Relaxed surfaces of TiCdN2 (I41/amd)

Miller indices refer to the conventional cell with roughly a = 4.4 Å, c = 9.2 Å. A slab's termination, or an adsorbate's site, needn't be the most stable one. Unless it was free, the lattice is the bulk crystal's, which may come from another functional.

A (100) slab (10 Cd, 20 N and 10 Ti atoms), relaxed in r2SCAN with the first 8 atoms held:
40
Lattice="4.4359 0 0 0 9.3152 0 0 0 23.5719" pbc="T T F"
Ti 0 0 11.786
N 2.218 0.301 11.786
N 0 2.028 11.786
Ti 2.218 2.329 11.786
N 2.218 4.357 11.786
Cd 0 4.658 11.786
Cd 2.218 6.986 11.786
N 0 7.287 11.786
Cd 0 4.514 7.054
Cd 2.218 7.13 7.054
N 2.218 0.296 7.352
N 0 2.032 7.352
N 2.218 4.332 7.419
N 0 7.312 7.419
Ti 0 0.104 7.679
Ti 2.218 2.225 7.679
Ti 2.218 4.771 9.369
Ti 0 6.873 9.369
N 0 4.949 9.455
N 2.218 6.695 9.455
Cd 0 2.487 9.605
N 2.218 2.556 9.573
N 0 9.088 9.573
Cd 2.218 9.157 9.605
Cd 0 2.487 13.967
N 2.218 2.556 13.999
N 0 9.088 13.999
Cd 2.218 9.157 13.967
N 0 4.949 14.117
N 2.218 6.695 14.117
Ti 2.218 4.771 14.203
Ti 0 6.873 14.203
Ti 0 0.104 15.893
Ti 2.218 2.225 15.893
N 2.218 0.296 16.22
N 0 2.032 16.22
N 2.218 4.332 16.153
N 0 7.312 16.153
Cd 0 4.514 16.517
Cd 2.218 7.13 16.517

A (211) slab (12 Cd, 24 N and 12 Ti atoms), relaxed in r2SCAN with the first 18 atoms held:
48
Lattice="5.6153 0 0 0.3589 8.4118 0 0 0 25.8567" pbc="T T F"
Cd 3.167 6.657 10.746
Cd 2.111 3.658 11.231
N 5.348 8.02 11.293
Ti 1.056 0.66 11.716
N 4.292 5.021 11.778
N 2.738 1.711 12.138
Ti 0.359 6.073 12.201
N 2.041 7.124 12.623
Cd 4.919 3.074 12.686
Cd 3.863 0.075 13.171
N 1.485 4.437 13.234
N 0.429 1.438 13.719
Ti 3.167 5.488 13.656
Ti 2.111 2.489 14.141
N 4.849 6.539 14.078
N 3.793 3.54 14.563
Cd 1.414 7.902 14.626
Cd 0.359 4.903 15.111
N 3.753 0.486 7.049
Cd 5.72 7.594 7.121
N 1.786 6.551 7.428
Cd 4.422 2.436 7.46
N 0.371 3.858 8.053
Ti 3.121 7.673 8.126
Ti 1.869 4.973 8.569
N 4.07 6.134 8.745
Cd 1.404 2.034 8.801
N 3.213 3.489 9.154
Ti 4.805 4.615 9.526
N 2.318 0.303 9.77
N 1.021 5.418 10.254
Ti 3.976 1.097 10.661
N 5.642 2.07 10.752
N 3.14 1.078 15.105
Ti 4.806 2.051 15.195
N 2.505 6.142 15.602
N 0.848 2.845 16.086
Ti 4.336 6.945 16.331
N 5.928 8.071 16.702
Cd 1.762 1.115 17.056
N 5.071 5.426 17.112
Ti 1.657 6.587 17.288
Ti 0.404 3.887 17.731
N 3.154 7.702 17.803
Cd 4.36 0.713 18.396
N 1.74 5.009 18.429
Cd 3.421 3.966 18.736
N 5.029 2.663 18.808

A (101) slab (6 Cd, 12 N and 6 Ti atoms), relaxed in r2SCAN with the first 8 atoms held:
24
Lattice="4.4359 0 0 -2.218 5.1587 0 0 0 25.7138" pbc="T T F"
Cd 2.218 4.4 11.355
N 0 4.672 11.484
Ti 2.218 1.344 12.356
N 0 1.616 12.486
N 2.218 3.175 13.228
Ti 0 3.447 13.358
N 2.218 0.119 14.229
Cd 0 0.391 14.359
Cd 0 1.378 7.198
N 2.218 1.408 7.506
N 0 3.451 8.359
Ti 2.218 3.107 8.637
Ti 2.218 0.082 8.977
N 2.218 5.064 9.077
N 2.218 2.084 10.215
Cd 0 2.254 10.354
Cd 2.218 2.537 15.359
N 0 2.707 15.499
N 2.218 4.885 16.637
Ti 0 4.709 16.737
Ti 0 1.684 17.077
N 2.218 1.34 17.355
N 0 3.383 18.207
Cd 2.218 3.413 18.515
